Relaxed structures: amorphous Ge20Ga12Se47.6Te20.4

A learned potential made each cell by melting and quenching, and set its density. DFT then relaxed only the atoms.

A cell of the glass (Ga10Ge16Se38Te16), relaxed in r2SCAN-D3:
80
Lattice="13.5336 0 0 0 13.5336 0 0 0 13.5336" pbc="T T T"
Ge 3.091 11.611 0.128
Se 9.208 12.721 0.139
Te 5.664 12.402 0.491
Se 13.409 0.646 0.642
Ge 12.018 2.542 0.825
Te 7.083 5.202 0.769
Te 5.017 6.95 0.824
Ga 12.993 6.283 0.999
Ga 10.794 11.157 0.952
Te 9.116 9.025 1.492
Se 13.514 4.111 1.736
Te 10.372 6.529 1.94
Se 6.328 2.175 2.135
Ga 9.68 0.183 2.252
Se 1.097 7.534 2.3
Ge 13.329 9.698 2.285
Se 10.285 2.461 2.431
Te 1.88 11.408 2.555
Ga 13.442 13.348 2.875
Ge 6.038 13.405 2.881
Se 11.343 12.112 3.199
Se 3.21 4.019 3.402
Se 5.912 10.055 3.601
Se 8.093 13.025 3.942
Ga 4.679 2.3 3.984
Ge 8.383 9.982 4.097
Se 4.082 13.531 4.164
Ge 10.155 6.718 4.599
Ga 0.286 7.377 4.631
Se 0.545 1.145 4.733
Se 8.09 7.624 5.186
Se 11.691 8.353 5.213
Te 6.262 5.063 5.431
Ge 2.544 4.727 5.554
Se 0.257 5.205 5.554
Se 10.111 4.569 5.785
Ge 1.973 10.873 5.927
Se 5.991 2.599 5.988
Se 4.114 6.568 6
Se 1.939 8.434 6.003
Te 5.298 9.91 6.043
Se 13.115 11.065 6.22
Ga 13.297 13.41 6.574
Te 6.609 12.126 7.101
Te 2.376 2.93 7.422
Se 11.238 0.791 7.497
Te 8.388 5.326 7.52
Te 4.763 0.445 8.074
Te 10.755 10.207 8.145
Se 1.137 0.053 8.669
Se 8.518 3.108 8.785
Se 2.987 10.285 8.927
Se 12.392 4.758 9.017
Ge 10.723 12.631 9.1
Ge 1.184 4.484 9.179
Se 2.251 6.585 9.284
Ga 7.539 11.283 9.465
Se 5.088 4.043 9.56
Se 8.825 9.353 9.667
Ge 12.789 1.614 9.773
Ge 3.809 12.303 9.834
Se 8.638 13.355 9.874
Ge 0.476 11.697 10.361
Se 5.639 7.603 10.461
Ge 7.128 3.73 10.747
Ge 4.047 5.886 10.666
Ga 4.192 9.381 10.869
Se 5.707 11.343 11.052
Se 12.001 13.045 11.117
Se 1.32 3.348 11.272
Ga 12.656 4.56 11.458
Se 2.37 13.07 11.73
Te 8.362 5.676 11.943
Se 7.128 1.77 12.074
Se 11.087 2.915 12.217
Se 12.635 6.77 12.282
Se 2.916 9.385 12.904
Te 3.193 5.33 13.076
Te 12.801 10.202 13.244
Ge 5.057 1.747 13.414

A cell of the glass (Ga10Ge16Se39Te17), relaxed in r2SCAN-D3:
82
Lattice="13.6588 0 0 0 13.6588 0 0 0 13.6588" pbc="T T T"
Te 7.952 3.74 0.037
Ga 5.617 9.489 0.214
Ge 8.862 11.038 0.429
Ge 9.832 13.292 0.356
Ga 9.363 7.29 0.624
Ga 12.644 10.506 0.62
Te 12.379 13.088 0.615
Se 12.829 6.752 0.825
Se 6.843 7.454 0.818
Ga 0.07 3.422 0.874
Se 1.172 5.607 1.318
Se 3.607 9.616 1.457
Se 1.69 1.872 1.657
Se 8.752 0.673 2.234
Se 11.851 3.459 2.522
Se 5.315 13.06 2.543
Te 4.424 3.259 2.551
Se 13.498 9.513 2.634
Se 8.303 10.385 2.615
Ge 11.722 5.868 2.766
Se 9.573 6.734 2.934
Ge 3.944 11.212 3.216
Ge 7.533 12.525 3.254
Ge 0.12 1.727 3.538
Se 1.975 12.602 3.507
Te 6.599 4.419 3.935
Ga 1.152 5.736 3.885
Ge 0.121 11.27 4.225
Se 11.663 12.309 4.53
Se 3.294 6.393 4.602
Se 12.814 6.734 4.654
Ge 3.443 4.022 4.792
Se 1.055 3.567 5.004
Se 4.795 9.898 4.958
Te 7.423 2.121 5.119
Se 7.92 12.448 5.579
Se 6.944 7.481 6.231
Ga 5.78 11.597 6.307
Te 0.527 9.819 6.412
Se 4.18 13.353 6.547
Ga 11.852 13.204 6.742
Se 0.415 0.413 6.775
Ge 5.53 1.617 6.878
Se 4.176 3.55 6.998
Te 10.322 6.074 7.034
Se 10.037 1.045 7.206
Se 0.964 6.503 7.531
Te 8.71 8.736 7.502
Te 4.848 7.089 7.918
Ga 10.733 2.838 8.435
Se 6.851 10.684 8.447
Ga 12.508 5.911 8.52
Te 2.153 10.775 8.494
Se 12.99 3.445 8.717
Te 8.842 4.529 8.797
Ge 1.273 13.356 8.798
Ge 11.389 12.05 8.971
Se 6.409 1.442 9.106
Te 11.683 9.458 9.49
Ge 5.995 8.695 9.602
Se 2.477 1.551 9.651
Te 2.207 7.119 9.65
Ge 4.556 0.61 10.356
Ge 0.123 10.478 10.535
Se 9.521 12.191 10.501
Se 13.197 12.917 10.494
Se 7.942 7.688 10.593
Se 4.214 11.954 10.636
Se 12.328 6.512 10.829
Ga 13.392 4.373 11.038
Te 2.342 4.71 10.977
Te 9.123 0.754 11.729
Se 4.566 8.408 11.685
Te 5.712 4.339 12.156
Ge 6.38 6.826 12.184
Se 12.746 2.715 12.526
Te 9.804 5.419 12.515
Se 4.982 1.178 12.613
Se 0.773 9.856 12.685
Se 6.881 11.146 12.729
Ge 4.377 12.538 13.143
Se 10.442 9.388 13.35

A cell of the glass (Ga10Ge16Se38Te16), relaxed in r2SCAN-D3:
80
Lattice="13.5336 0 0 0 13.5336 0 0 0 13.5336" pbc="T T T"
Se 5.706 1.5 0.072
Se 11.195 4.13 0.262
Ge 13.033 8.792 0.252
Ge 0.862 13.032 0.528
Ge 6.049 5.995 0.554
Ge 7.366 3.127 0.737
Ga 2.196 3.854 1.018
Se 2.96 8.815 0.971
Se 6.479 8.295 1.172
Te 10.699 7.806 1.545
Se 3.019 12.689 1.728
Se 0.536 5.436 1.798
Se 13.358 10.786 1.946
Te 9.147 1.601 1.967
Ga 12.304 3.825 2.359
Se 6.314 4.519 2.374
Ge 2.23 10.584 2.368
Se 3.399 2.795 2.785
Se 13.015 1.576 2.856
Te 8.455 11.093 3.285
Se 7.221 1.585 3.686
Se 3.741 6.45 3.662
Ge 10.347 9.334 3.774
Ga 1.435 6.063 3.947
Ge 1.483 2.1 3.955
Te 10.515 12.816 3.953
Se 11.019 4.75 4.119
Ge 12.303 10.81 4.588
Se 13.527 7.8 4.685
Se 2.762 10.408 4.671
Se 9.286 7.616 5.029
Te 5.951 12.725 5.106
Ga 3.617 8.245 5.154
Se 1.79 0.286 5.388
Se 1.185 4.092 5.486
Te 8.683 2.15 5.791
Se 6.003 8.632 5.821
Ge 12.325 4.18 5.949
Te 4.145 0.94 6.246
Se 5.741 4.997 6.319
Se 11.774 2.002 6.803
Ge 5.676 10.769 6.848
Ga 10.488 7.585 7.049
Ge 0.286 7.931 7.123
Se 2.74 7.18 7.226
Te 6.78 2.991 7.513
Ga 6.514 6.872 7.535
Te 11.044 10.19 7.459
Se 12.109 5.789 7.69
Te 0.112 10.955 8.08
Se 3.658 10.95 8.297
Se 8.673 6.989 8.641
Se 7.356 10.941 8.572
Te 2.487 3.671 8.964
Ga 3.439 8.627 9.013
Ge 12.532 1.666 9.058
Te 1.502 1.097 9.284
Se 11.196 13.241 9.403
Se 5.502 7.523 9.68
Se 5.25 0.463 9.991
Ga 5.387 11.644 9.984
Ge 7.601 8.884 10.115
Se 11.936 3.465 10.472
Ga 0.274 10.353 10.673
Te 4.406 3.962 10.841
Se 8.579 2.24 10.918
Se 1.918 8.431 10.858
Ge 9.982 0.368 11.322
Ge 6.865 0.739 11.693
Se 1.779 11.92 11.823
Se 11.847 9.91 11.912
Se 5.435 10.449 12.001
Se 8.308 12.365 12.001
Te 7.665 4.944 12.373
Ga 3.119 10.006 12.423
Ge 12.493 2.586 12.613
Se 1.324 2.307 12.902
Te 3.563 5.61 13.007
Se 11.553 0.438 13.097
Te 8.627 8.698 13.45

A cell of the glass (Ga10Ge16Se39Te17), relaxed in r2SCAN-D3:
82
Lattice="13.6588 0 0 0 13.6588 0 0 0 13.6588" pbc="T T T"
Se 5.867 9.343 0.247
Se 0.297 9.993 0.374
Te 9.062 5.653 0.489
Se 6.793 13.585 0.547
Se 8.169 3.24 0.722
Te 5.652 3.787 0.661
Se 10.759 12.81 1.122
Se 9.384 9.383 1.195
Ge 3.765 9.295 1.302
Ge 13.181 4.384 1.448
Se 13.37 6.728 1.366
Te 2.199 3.76 1.679
Ge 2.955 1.265 1.841
Ge 7.264 9.187 2.142
Te 0.533 0.08 2.368
Se 3.022 7.334 2.38
Ge 1.015 11.054 2.384
Se 3.344 11.008 2.93
Ge 10.08 11.07 2.899
Ga 6.873 13.074 2.854
Se 11.726 3.436 3.007
Ge 5.616 3.362 3.229
Se 7.105 7.078 3.209
Ga 12.465 7.523 3.45
Se 4.718 1.038 3.566
Ga 4.845 7.025 3.831
Se 6.621 10.86 3.751
Te 12.735 10.192 3.872
Se 8.744 0.324 4.02
Se 10.205 7.451 4.124
Se 7.595 3.545 4.451
Se 4.217 4.801 4.677
Ga 12.637 4.298 5.066
Se 13.497 6.551 5.417
Se 1.106 3.279 5.507
Se 1.914 13.148 5.686
Se 11.86 0.702 5.757
Se 4.955 8.547 5.833
Ga 6.142 4.292 6.171
Ga 11.087 6.757 6.216
Ge 8.243 13.348 6.23
Ge 0.446 1.262 6.313
Te 2.499 9.106 6.315
Se 10.705 4.309 6.572
Se 6.025 12.628 6.766
Se 9.625 11.565 7.003
Se 4.586 2.471 7.188
Ge 11.504 12.864 7.57
Se 8.364 1.581 7.719
Se 7.118 5.77 7.718
Ga 5.186 7.101 7.808
Se 3.162 5.698 7.982
Se 10.555 8.193 7.983
Se 13.189 11.174 8.028
Ge 1.435 12.635 7.985
Ge 6.16 0.876 8.173
Se 0.785 1.142 8.678
Ge 11.78 3.589 8.845
Ga 2.987 9.781 8.759
Se 13.367 5.397 9.051
Ge 4.101 3.803 9.209
Se 3.268 12.091 9.299
Ga 11.522 6.799 9.591
Se 4.776 8.461 9.781
Te 0.818 8.809 9.821
Ga 2.63 6.985 10.053
Te 11.469 0.098 10.236
Se 9.942 4.796 10.23
Se 5.541 0.991 10.473
Te 6.368 3.392 10.49
Se 2.303 3.316 10.686
Te 10.94 10.974 10.844
Te 8.364 11.122 11.549
Te 9.475 1.341 11.736
Te 11.706 7.721 12.032
Te 2.832 5.395 12.06
Ge 10.911 5.292 12.397
Te 2.457 9.608 12.762
Se 12.586 3.644 12.917
Te 0.584 0.279 13.258
Ge 8.925 12.935 13.324
Te 3.349 13.532 13.322

A cell of the glass (Ga8Ge16Se37Te16), relaxed in r2SCAN-D3:
77
Lattice="13.3855 0 0 0 13.3855 0 0 0 13.3855" pbc="T T T"
Se 0.378 2.696 0.082
Te 9.3 8.142 0.112
Ge 11.039 6.271 0.252
Se 3.138 13.277 0.399
Ge 5.539 6.672 0.518
Se 13.234 6.997 0.716
Ga 1.642 11.554 0.975
Se 3.015 9.645 1.308
Te 6.711 1.901 1.425
Te 3.159 6.53 1.555
Te 8.355 11.621 1.677
Se 3.56 4.008 1.812
Se 10.599 4.574 1.771
Se 6.938 6.031 2.423
Se 5.923 11.585 2.463
Se 13.233 11.826 2.48
Ge 5.763 3.883 2.752
Te 9.123 9.26 2.852
Ge 5.803 0.407 3.364
Se 3.421 0.659 3.68
Ge 11.172 5.774 3.902
Se 0.246 5.297 4.165
Ge 5.907 7.558 4.314
Ge 0.689 11.097 4.569
Se 2.557 9.678 4.7
Te 13.069 2.907 4.787
Te 10.287 3.205 4.753
Se 4.208 5.882 4.987
Se 7.053 1.057 5.252
Te 5.802 3.419 5.31
Te 8.268 10.946 5.343
Te 10.733 12.127 5.606
Te 8.153 6.579 5.693
Te 12.141 9.762 5.677
Ge 3.08 0.408 6.014
Se 0.824 12.965 6.083
Ga 3.376 10.282 6.85
Se 4.573 12.309 7.076
Ga 3.986 6.637 7.223
Se 2.822 2.354 7.338
Ge 10.298 3.512 7.374
Te 8.57 9.025 7.374
Se 11.205 5.679 7.605
Se 1.596 6.452 7.568
Se 4.902 8.738 7.744
Se 11.652 1.642 7.911
Ge 7.463 5.584 8.106
Se 1.27 10.313 8.402
Se 8.25 3.346 8.533
Se 5.193 5.05 8.657
Se 8.06 13.324 9.09
Ge 1.439 8.043 9.217
Se 11.472 11.668 9.204
Ge 3.602 1.141 9.346
Ge 10.403 0.37 9.493
Ga 12.048 5.568 9.819
Te 7.904 10.808 9.841
Se 0.293 3.806 9.947
Te 8.332 7.208 9.961
Se 1.182 0.293 10.134
Se 12.552 7.944 10.117
Ge 1.864 11.444 10.491
Ge 5.664 6.945 10.643
Se 4.156 11.188 10.83
Te 10.305 10.67 11.235
Se 3.548 2.838 11.3
Se 2.583 7.678 11.338
Se 10.644 1.102 11.715
Ga 12.174 2.909 11.676
Se 10.612 4.878 11.67
Ge 1.727 4.476 12.036
Se 0.294 10.785 12.243
Ga 2.003 1.271 12.309
Se 6.012 5.091 12.288
Ga 0.399 8.317 12.252
Ga 3.918 9.567 12.534
Se 6.126 8.763 12.922

A cell of the glass (Ga10Ge16Se38Te16), relaxed in r2SCAN-D3:
80
Lattice="13.5336 0 0 0 13.5336 0 0 0 13.5336" pbc="T T T"
Ge 7.192 4.994 0.112
Ga 0.663 1.667 0.198
Se 5.393 6.565 0.328
Ga 4.086 2.682 0.419
Ge 0.378 9.838 0.424
Se 10.654 2.412 0.54
Ge 12.009 4.367 0.521
Se 8.351 8.552 0.754
Se 9.886 12.102 0.919
Ge 10.398 9.823 1.04
Te 4.594 10.121 1.049
Se 2.815 0.648 1.073
Te 1.175 7.463 1.093
Se 6.444 2.783 1.181
Ge 9.198 5.997 1.509
Se 0.624 11.608 1.947
Te 12.387 1.355 2.073
Te 2.985 4.18 2.234
Ge 6.874 9.895 2.278
Te 7.878 12.37 2.493
Se 12.239 4.701 2.888
Ge 12.925 6.936 2.885
Se 11.339 8.985 3.124
Ge 5.31 3.629 3.217
Ga 12.76 10.983 3.725
Se 6.469 5.553 3.975
Se 3.454 7.646 4.081
Se 9.24 2.653 4.198
Se 7.005 8.889 4.412
Se 4.069 11.459 4.392
Se 5.431 1.853 4.704
Se 11.312 12.658 4.675
Ge 9.224 10.871 4.791
Se 1.446 0.62 4.878
Ge 8.339 4.623 5.126
Se 9.775 6.512 5.083
Ga 4.706 9.304 5.213
Se 13.338 7.088 5.284
Ga 2.215 6.575 5.708
Ge 2.252 12.126 5.709
Te 7.319 12.514 5.721
Ga 3.303 1.882 5.778
Se 0.502 10.431 5.781
Se 2.081 4.119 5.924
Ga 11.556 5.675 6.407
Ga 9.777 2.476 6.535
Se 12.126 3.252 6.544
Ga 12.148 11.806 6.791
Te 10.467 9.809 7.249
Se 8.214 4.074 7.416
Se 9.448 0.392 7.566
Te 4.796 9.069 7.957
Se 6.766 11.533 8.033
Se 2.883 12.158 7.996
Te 4.068 0.947 8.104
Te 7.123 7.434 8.123
Ga 2.571 4.573 8.247
Te 2.358 7.383 8.231
Se 4.916 4.178 8.437
Se 13.1 13.088 8.518
Ge 12.519 3.751 8.919
Te 11.855 6.246 8.926
Ge 8.885 10.829 9.051
Ge 11.018 0.351 9.28
Se 1.16 3.359 9.676
Te 8.137 8.633 10.32
Se 11.205 2.435 10.439
Se 9.877 12.244 10.689
Ge 5.139 4.473 10.783
Se 7.442 4.393 11.357
Se 3.843 2.686 11.611
Te 4.235 6.783 11.588
Se 0.669 0.352 11.718
Se 4.895 13.117 11.746
Te 2.171 10.276 12.145
Te 5.728 10.699 12.127
Ge 2.618 12.875 12.52
Se 11.849 9.79 12.744
Se 0.603 4.013 13.127
Se 10.76 6.109 13.094
